Relaxed structures from a DFT study of one impact of a neutral 5 eV H atom on Si(100)-(2×1), with one Br on each dimer atom; incident along the normal, aimed at a point 0.1 Å from the highest Si atom, on a line that passes 0.77 Å from Br 2.1 Å above the top and 0.10 Å from Si at the top

They can include metastable forms, forms that only their symmetry keeps from distorting, and reference structures, such as a clean host or a free molecule. Many lattices were held, and may come from another functional. Learned potentials proposed many of the starting structures, and made any amorphous part.

A slab after an impact (16 Br, 33 H and 144 Si atoms, net moment 1 μB), relaxed in r2SCAN with the first 64 atoms held:
193
Lattice="10.8715 10.8715 0 -10.8715 10.8715 0 0 0 27.7" pbc="T T F"
H 0.806 0.806 2.004
H 1.912 1.912 2.004
H -1.914 3.522 2
H 3.524 3.524 2.004
H -0.804 4.632 2
H 4.63 4.63 2.004
H -4.63 6.241 2.004
H 0.804 6.24 2
H 6.242 6.242 2.004
H -3.524 7.348 2.004
H 1.914 7.349 2
H 7.348 7.348 2.004
H -7.35 8.958 2
H -1.912 8.959 2.004
H 3.522 8.958 2
H 8.959 8.959 2.004
H -6.24 10.067 2
H -0.806 10.066 2.004
H 4.632 10.067 2
H 10.066 10.066 2.004
H -4.632 11.676 2
H 0.806 11.677 2.004
H 6.24 11.676 2
H -3.522 12.785 2
H 1.912 12.784 2.004
H 7.349 12.785 2
H -1.914 14.394 2
H 3.524 14.395 2.004
H -0.804 15.503 2
H 4.63 15.502 2.004
H 0.804 17.111 2
H 1.914 18.221 2
Si 0 0 2.927
Si -2.718 2.718 2.927
Si 2.718 2.718 2.927
Si -5.436 5.436 2.927
Si 0 5.436 2.927
Si 5.436 5.436 2.927
Si -8.154 8.154 2.927
Si -2.718 8.154 2.927
Si 2.718 8.154 2.927
Si 8.154 8.154 2.927
Si -5.436 10.872 2.927
Si 0 10.872 2.927
Si 5.436 10.872 2.927
Si -2.718 13.589 2.927
Si 2.718 13.589 2.927
Si 0 16.307 2.927
Si -1.359 1.359 4.286
Si -4.077 4.077 4.286
Si 1.359 4.077 4.286
Si -6.795 6.795 4.286
Si -1.359 6.795 4.286
Si 4.077 6.795 4.286
Si -9.513 9.513 4.286
Si -4.077 9.513 4.286
Si 1.359 9.513 4.286
Si 6.795 9.513 4.286
Si -6.795 12.231 4.286
Si -1.359 12.231 4.286
Si 4.077 12.231 4.286
Si -4.077 14.948 4.286
Si 1.359 14.948 4.286
Si -1.359 17.666 4.286
Si 0.002 2.716 5.65
Si -2.716 5.434 5.621
Si 2.719 5.433 5.65
Si 0 8.153 5.622
Si 5.437 8.152 5.647
Si -8.154 10.871 5.623
Si -2.72 10.872 5.649
Si 2.718 10.872 5.62
Si -5.438 13.59 5.623
Si -0.004 13.596 5.644
Si 5.438 13.588 5.623
Si -2.719 16.308 5.621
Si 2.72 16.306 5.649
Si 0 19.026 5.622
Si -5.435 8.154 5.65
Si 8.155 10.87 5.65
Si -1.374 4.089 6.987
Si -4.056 6.779 6.987
Si 1.344 6.809 6.985
Si -6.811 9.528 6.988
Si -1.342 9.499 6.984
Si 4.065 9.529 6.984
Si -9.499 12.211 6.991
Si -4.095 12.246 6.988
Si 1.378 12.232 6.971
Si 6.782 12.244 6.989
Si -6.784 14.928 6.993
Si 4.103 14.938 6.988
Si -1.38 14.965 6.989
Si -4.062 17.647 6.986
Si 1.341 17.678 6.984
Si -1.343 20.367 6.989
Si -2.736 2.737 8.345
Si -5.393 5.407 8.348
Si -0.026 5.46 8.338
Si -2.686 8.127 8.341
Si 2.693 8.18 8.332
Si -5.465 10.9 8.343
Si 0.022 10.873 8.315
Si 5.41 10.897 8.342
Si -8.133 13.557 8.348
Si -2.756 13.622 8.343
Si 2.749 13.57 8.333
Si -5.41 16.276 8.34
Si -0.028 16.332 8.34
Si -2.69 18.991 8.336
Si 2.693 19.042 8.334
Si 0.031 21.709 8.348
Si 1.334 4.058 9.612
Si -6.79 6.79 9.602
Si 4.068 6.785 9.602
Si -4.076 9.513 9.603
Si 6.791 9.498 9.599
Si -1.363 12.241 9.598
Si 9.51 12.216 9.618
Si 1.362 14.949 9.602
Si 1.37 9.55 9.733
Si -4.058 4.07 9.787
Si -1.35 6.794 9.777
Si -6.8 12.227 9.787
Si 4.081 12.242 9.771
Si -4.091 14.944 9.79
Si -1.364 17.659 9.778
Si 1.362 20.362 9.776
Si 0.002 2.692 10.944
Si 2.708 5.414 10.905
Si -5.43 8.148 10.918
Si 5.429 8.142 10.915
Si 8.147 10.847 10.919
Si -2.726 10.886 10.916
Si 0 13.593 10.917
Si 2.725 16.303 10.922
Si -0.007 8.225 11.099
Si -2.7 5.434 11.184
Si -8.142 10.838 11.164
Si 2.718 10.888 11.156
Si -5.459 13.591 11.188
Si 5.439 13.59 11.168
Si -2.724 16.304 11.169
Si -0.001 19.01 11.167
Si 1.596 6.968 12.229
Si 1.291 1.371 12.4
Si -1.344 3.927 12.429
Si 3.979 4.156 12.43
Si -4.139 6.854 12.396
Si 6.718 6.855 12.403
Si -6.708 9.433 12.419
Si 4.173 9.482 12.377
Si -1.417 9.606 12.388
Si 9.437 9.553 12.403
Si 6.843 12.135 12.388
Si -4.018 12.162 12.417
Si 1.292 12.306 12.403
Si -1.289 14.886 12.4
Si 4.017 15.014 12.409
Si 1.432 17.592 12.404
H 0.787 5.987 13.272
Si 2.259 3.094 13.638
Si -5.934 5.939 13.611
Si 4.918 5.961 13.611
Si 3.286 7.724 13.595
Si -3.18 8.632 13.578
Si 7.639 8.648 13.601
Si -4.891 10.334 13.623
Si 5.947 10.362 13.597
Si 10.356 11.345 13.605
Si -0.508 11.396 13.611
Si 8.621 13.01 13.595
Si -2.219 13.097 13.6
Si 2.217 14.096 13.609
Si 0.508 15.801 13.609
Si 3.226 18.513 13.611
Si 0.368 4.509 13.879
Br -2.559 8.026 15.628
Br 2.538 8.129 15.649
Br -0.001 0.003 15.717
Br -5.426 5.447 15.719
Br 5.385 5.472 15.729
Br -8.161 8.163 15.71
Br 5.358 10.811 15.694
Br -0.03 10.909 15.726
Br -7.927 13.373 15.664
Br 8.029 13.515 15.68
Br -2.753 13.632 15.691
Br 2.728 13.586 15.712
Br 0.001 16.312 15.713
Br -2.717 19.011 15.704
Br -5.31 10.746 15.765
Br 0.002 5.045 15.985
